Relaxed structures from a DFT study of Rh(C2H5)F5 adsorbed on Rh(111)

They can include metastable forms and reference structures, such as a clean host or a free molecule. Learned potentials proposed many of the starting structures, and made any amorphous part.

A slab (C2F5H5Rh65, net moment 1 μB), relaxed in rev-vdW-DF2 with the first 32 atoms held:
77
Lattice="10.7803 0 0 -5.3901 9.336 0 0 0 27.5" pbc="T T F"
Rh 0 1.556 6
Rh 2.695 1.556 6
Rh 5.39 1.556 6
Rh 8.085 1.556 6
Rh -1.347 3.89 6
Rh 1.347 3.89 6
Rh 4.043 3.89 6
Rh 6.738 3.89 6
Rh -2.695 6.224 6
Rh 0 6.224 6
Rh 2.695 6.224 6
Rh 5.39 6.224 6
Rh -4.043 8.558 6
Rh -1.348 8.558 6
Rh 1.348 8.558 6
Rh 4.043 8.558 6
Rh 1.347 0.778 8.2
Rh 4.043 0.778 8.2
Rh 6.738 0.778 8.2
Rh 9.433 0.778 8.2
Rh 0 3.112 8.2
Rh 2.695 3.112 8.2
Rh 5.39 3.112 8.2
Rh 8.085 3.112 8.2
Rh -1.347 5.446 8.2
Rh 1.347 5.446 8.2
Rh 4.043 5.446 8.2
Rh 6.738 5.446 8.2
Rh -2.695 7.78 8.2
Rh 0 7.78 8.2
Rh 2.695 7.78 8.2
Rh 5.39 7.78 8.2
Rh 2.691 0.018 10.38
Rh 5.382 0.018 10.381
Rh 8.078 0.004 10.361
Rh 10.776 0.004 10.361
Rh 1.355 2.332 10.38
Rh 4.032 2.335 10.411
Rh 6.718 2.334 10.378
Rh 9.428 2.336 10.358
Rh 0.002 4.667 10.356
Rh 2.7 4.662 10.38
Rh 5.376 4.662 10.376
Rh 8.074 4.668 10.358
Rh -1.353 7.013 10.357
Rh 1.343 7.006 10.358
Rh 4.037 7.004 10.361
Rh 6.732 7.007 10.358
Rh -0.031 1.561 12.523
Rh 8.098 1.559 12.52
Rh -1.355 3.9 12.522
Rh 1.309 3.915 12.524
Rh 6.761 3.911 12.528
Rh -2.7 6.229 12.523
Rh -0.012 6.228 12.523
Rh 2.679 6.246 12.522
Rh 5.391 6.244 12.52
Rh -4.059 8.546 12.523
Rh -1.352 8.531 12.521
Rh 1.351 8.546 12.523
Rh 4.036 8.561 12.526
Rh 2.66 1.546 12.562
Rh 5.411 1.542 12.569
Rh 4.032 3.925 12.565
F 2.581 1.524 14.553
F 5.503 1.593 14.646
F 4.143 4.026 14.643
H 6.692 4.165 15.164
H 7.418 2.673 15.849
Rh 4.187 2.457 15.889
C 6.91 3.614 16.103
H 7.623 4.241 16.669
C 5.669 3.398 16.931
F 4.309 0.95 16.988
F 2.922 3.32 16.964
H 5.178 4.331 17.239
H 5.83 2.738 17.794

A slab (C2F5H5Rh65, net moment 0.8 μB), relaxed in rev-vdW-DF2 with the first 32 atoms held:
77
Lattice="10.7803 0 0 -5.3901 9.336 0 0 0 27.5" pbc="T T F"
Rh 0 1.556 6
Rh 2.695 1.556 6
Rh 5.39 1.556 6
Rh 8.085 1.556 6
Rh -1.347 3.89 6
Rh 1.347 3.89 6
Rh 4.043 3.89 6
Rh 6.738 3.89 6
Rh -2.695 6.224 6
Rh 0 6.224 6
Rh 2.695 6.224 6
Rh 5.39 6.224 6
Rh -4.043 8.558 6
Rh -1.348 8.558 6
Rh 1.348 8.558 6
Rh 4.043 8.558 6
Rh 1.347 0.778 8.2
Rh 4.043 0.778 8.2
Rh 6.738 0.778 8.2
Rh 9.433 0.778 8.2
Rh 0 3.112 8.2
Rh 2.695 3.112 8.2
Rh 5.39 3.112 8.2
Rh 8.085 3.112 8.2
Rh -1.347 5.446 8.2
Rh 1.347 5.446 8.2
Rh 4.043 5.446 8.2
Rh 6.738 5.446 8.2
Rh -2.695 7.78 8.2
Rh 0 7.78 8.2
Rh 2.695 7.78 8.2
Rh 5.39 7.78 8.2
Rh 10.774 0 10.357
Rh 1.365 2.325 10.389
Rh 4.039 2.335 10.354
Rh 6.713 2.324 10.391
Rh 9.429 2.338 10.354
Rh -2.699 4.673 10.356
Rh -0.003 4.683 10.374
Rh 2.689 4.676 10.359
Rh 5.384 4.671 10.361
Rh -1.347 7.023 10.399
Rh 1.336 7.01 10.398
Rh 4.034 7.005 10.361
Rh 6.734 7.005 10.36
Rh -2.694 9.335 10.355
Rh 0.003 9.333 10.376
Rh 2.683 9.332 10.375
Rh -0.018 1.562 12.526
Rh 2.649 1.579 12.536
Rh 5.408 1.596 12.537
Rh 8.096 1.573 12.522
Rh -1.36 3.882 12.518
Rh 1.34 3.891 12.523
Rh 4.037 3.919 12.522
Rh 6.739 3.9 12.525
Rh -2.728 6.215 12.525
Rh 2.711 6.212 12.523
Rh 5.385 6.225 12.527
Rh -1.375 8.53 12.539
Rh -4.078 8.551 12.523
Rh 4.055 8.564 12.523
Rh -0.016 6.212 12.565
Rh 1.382 8.562 12.579
F 3.962 0.816 14.113
F -0.193 6.306 14.626
F 1.48 8.539 14.677
Rh -0.281 8.115 15.55
F -1.971 7.649 16.238
H 1.514 6.557 16.388
F 5.162 0.417 16.456
C 0.724 7.039 16.98
H -0.045 6.318 17.287
H 1.943 8.671 17.73
C 1.236 7.912 18.088
H 0.425 8.411 18.632
H 1.775 7.262 18.802

A slab (C2F5H5Rh65, net moment 1 μB), relaxed in rev-vdW-DF2 with the first 32 atoms held:
77
Lattice="10.7803 0 0 -5.3901 9.336 0 0 0 27.5" pbc="T T F"
Rh 0 1.556 6
Rh 2.695 1.556 6
Rh 5.39 1.556 6
Rh 8.085 1.556 6
Rh -1.347 3.89 6
Rh 1.347 3.89 6
Rh 4.043 3.89 6
Rh 6.738 3.89 6
Rh -2.695 6.224 6
Rh 0 6.224 6
Rh 2.695 6.224 6
Rh 5.39 6.224 6
Rh -4.043 8.558 6
Rh -1.348 8.558 6
Rh 1.348 8.558 6
Rh 4.043 8.558 6
Rh 1.347 0.778 8.2
Rh 4.043 0.778 8.2
Rh 6.738 0.778 8.2
Rh 9.433 0.778 8.2
Rh 0 3.112 8.2
Rh 2.695 3.112 8.2
Rh 5.39 3.112 8.2
Rh 8.085 3.112 8.2
Rh -1.347 5.446 8.2
Rh 1.347 5.446 8.2
Rh 4.043 5.446 8.2
Rh 6.738 5.446 8.2
Rh -2.695 7.78 8.2
Rh 0 7.78 8.2
Rh 2.695 7.78 8.2
Rh 5.39 7.78 8.2
Rh -0.01 0.017 10.378
Rh 2.688 0.004 10.361
Rh 5.386 0.004 10.361
Rh 8.083 0.015 10.376
Rh 1.328 2.333 10.381
Rh 4.037 2.336 10.358
Rh 6.746 2.333 10.38
Rh 9.426 2.343 10.411
Rh -2.69 4.662 10.38
Rh -0.017 4.662 10.38
Rh 2.683 4.668 10.357
Rh 5.392 4.667 10.356
Rh -1.353 7.004 10.361
Rh 1.341 7.005 10.358
Rh 4.037 7.011 10.358
Rh 6.733 7.005 10.358
Rh 2.707 1.56 12.523
Rh 5.363 1.56 12.522
Rh 1.369 3.907 12.521
Rh 4.033 3.899 12.523
Rh 6.697 3.911 12.524
Rh -2.715 6.248 12.523
Rh 0.003 6.244 12.523
Rh 2.689 6.226 12.523
Rh 5.378 6.225 12.522
Rh -4.039 8.545 12.52
Rh 1.331 8.548 12.52
Rh 4.037 8.527 12.528
Rh -1.353 8.562 12.526
Rh 0.022 1.544 12.569
Rh 8.049 1.547 12.565
Rh -1.356 3.926 12.562
F 0.025 1.442 14.646
F 8.018 1.402 14.643
F -1.378 4.006 14.554
H 3.781 8.463 15.16
H 5.435 8.577 15.847
Rh 9.398 2.148 15.888
C 4.366 8.547 16.1
H 4.178 7.616 16.664
C 9.323 0.393 16.93
F -0.017 2.796 16.989
F 8.018 2.812 16.964
H 8.27 0.353 17.237
H 9.975 0.582 17.793

A slab (C2F5H5Rh65, net moment 0.8 μB), relaxed in rev-vdW-DF2 with the first 32 atoms held:
77
Lattice="10.7803 0 0 -5.3901 9.336 0 0 0 27.5" pbc="T T F"
Rh 0 1.556 6
Rh 2.695 1.556 6
Rh 5.39 1.556 6
Rh 8.085 1.556 6
Rh -1.347 3.89 6
Rh 1.347 3.89 6
Rh 4.043 3.89 6
Rh 6.738 3.89 6
Rh -2.695 6.224 6
Rh 0 6.224 6
Rh 2.695 6.224 6
Rh 5.39 6.224 6
Rh -4.043 8.558 6
Rh -1.348 8.558 6
Rh 1.348 8.558 6
Rh 4.043 8.558 6
Rh 1.347 0.778 8.2
Rh 4.043 0.778 8.2
Rh 6.738 0.778 8.2
Rh 9.433 0.778 8.2
Rh 0 3.112 8.2
Rh 2.695 3.112 8.2
Rh 5.39 3.112 8.2
Rh 8.085 3.112 8.2
Rh -1.347 5.446 8.2
Rh 1.347 5.446 8.2
Rh 4.043 5.446 8.2
Rh 6.738 5.446 8.2
Rh -2.695 7.78 8.2
Rh 0 7.78 8.2
Rh 2.695 7.78 8.2
Rh 5.39 7.78 8.2
Rh -0.004 0.006 10.357
Rh 2.692 0.015 10.374
Rh 5.384 0.009 10.36
Rh 8.078 0.003 10.361
Rh 4.031 2.343 10.398
Rh 6.729 2.337 10.362
Rh 9.429 2.337 10.361
Rh 1.347 2.356 10.4
Rh 0.001 4.667 10.355
Rh 2.697 4.666 10.374
Rh 5.378 4.664 10.374
Rh 8.079 4.668 10.358
Rh -1.329 6.994 10.39
Rh 1.343 7.003 10.355
Rh 4.018 6.992 10.391
Rh 6.734 7.006 10.354
Rh -0.033 1.548 12.525
Rh 5.406 1.545 12.525
Rh 8.08 1.558 12.527
Rh -1.383 3.883 12.523
Rh 1.321 3.862 12.54
Rh 6.75 3.897 12.523
Rh -2.713 6.23 12.526
Rh -0.045 6.246 12.538
Rh 5.402 6.241 12.521
Rh 2.712 6.265 12.536
Rh -4.054 8.55 12.518
Rh -1.355 8.559 12.523
Rh 1.341 8.588 12.523
Rh 4.044 8.569 12.525
Rh 2.68 1.543 12.563
Rh 4.075 3.896 12.575
F 1.284 5.473 14.117
F 2.514 1.636 14.624
F 4.145 3.918 14.665
Rh 2.404 3.435 15.554
H 4.761 1.318 15.821
F 0.712 2.942 16.222
F 2.466 5.041 16.512
H 5.404 2.822 16.554
C 4.732 1.968 16.709
C 3.334 2.391 17.058
H 2.633 1.561 17.212
H 5.132 1.377 17.554
H 3.273 3.126 17.871

A slab (C2F5H5Rh65), relaxed in rev-vdW-DF2 with the first 32 atoms held:
77
Lattice="10.7803 0 0 -5.3901 9.336 0 0 0 27.5" pbc="T T F"
Rh 0 1.556 6
Rh 2.695 1.556 6
Rh 5.39 1.556 6
Rh 8.085 1.556 6
Rh -1.347 3.89 6
Rh 1.347 3.89 6
Rh 4.043 3.89 6
Rh 6.738 3.89 6
Rh -2.695 6.224 6
Rh 0 6.224 6
Rh 2.695 6.224 6
Rh 5.39 6.224 6
Rh -4.043 8.558 6
Rh -1.348 8.558 6
Rh 1.348 8.558 6
Rh 4.043 8.558 6
Rh 1.347 0.778 8.2
Rh 4.043 0.778 8.2
Rh 6.738 0.778 8.2
Rh 9.433 0.778 8.2
Rh 0 3.112 8.2
Rh 2.695 3.112 8.2
Rh 5.39 3.112 8.2
Rh 8.085 3.112 8.2
Rh -1.347 5.446 8.2
Rh 1.347 5.446 8.2
Rh 4.043 5.446 8.2
Rh 6.738 5.446 8.2
Rh -2.695 7.78 8.2
Rh 0 7.78 8.2
Rh 2.695 7.78 8.2
Rh 5.39 7.78 8.2
Rh 10.77 0.002 10.348
Rh 0.006 4.673 10.346
Rh 8.063 4.678 10.325
Rh 2.692 0.004 10.353
Rh 5.387 0.005 10.362
Rh 8.072 0.012 10.376
Rh -1.335 2.327 10.371
Rh 1.343 2.336 10.366
Rh 4.022 2.324 10.403
Rh 6.741 2.341 10.402
Rh 2.671 4.654 10.406
Rh 5.393 4.655 10.388
Rh -4.046 7.03 10.389
Rh -1.349 7.005 10.364
Rh 1.32 6.991 10.403
Rh 4.024 6.996 10.355
Rh -1.365 3.938 12.405
Rh -0.022 1.552 12.501
Rh 2.726 1.56 12.544
Rh 5.395 1.556 12.535
Rh 4.046 3.897 12.542
Rh 2.7 6.229 12.534
Rh 5.367 6.233 12.522
Rh -2.726 6.256 12.498
Rh -4.054 8.536 12.538
Rh 4.016 8.535 12.516
Rh -1.327 8.565 12.516
Rh 1.344 8.566 12.53
Rh 8.096 1.546 12.586
Rh 1.351 3.896 12.603
Rh 6.743 3.91 12.595
Rh -0.01 6.235 12.584
F 1.43 0.685 14.128
F -0.765 5.754 14.584
F 0.652 3.48 14.719
F 7.438 4.081 14.677
F 8.942 1.872 14.756
Rh -1.325 3.779 14.851
H -2.534 5.183 16.646
C -1.606 4.606 16.728
H -0.724 5.241 16.874
H 8.216 2.771 17.381
H -0.774 2.756 17.513
C -1.677 3.381 17.591
H -1.738 3.711 18.648
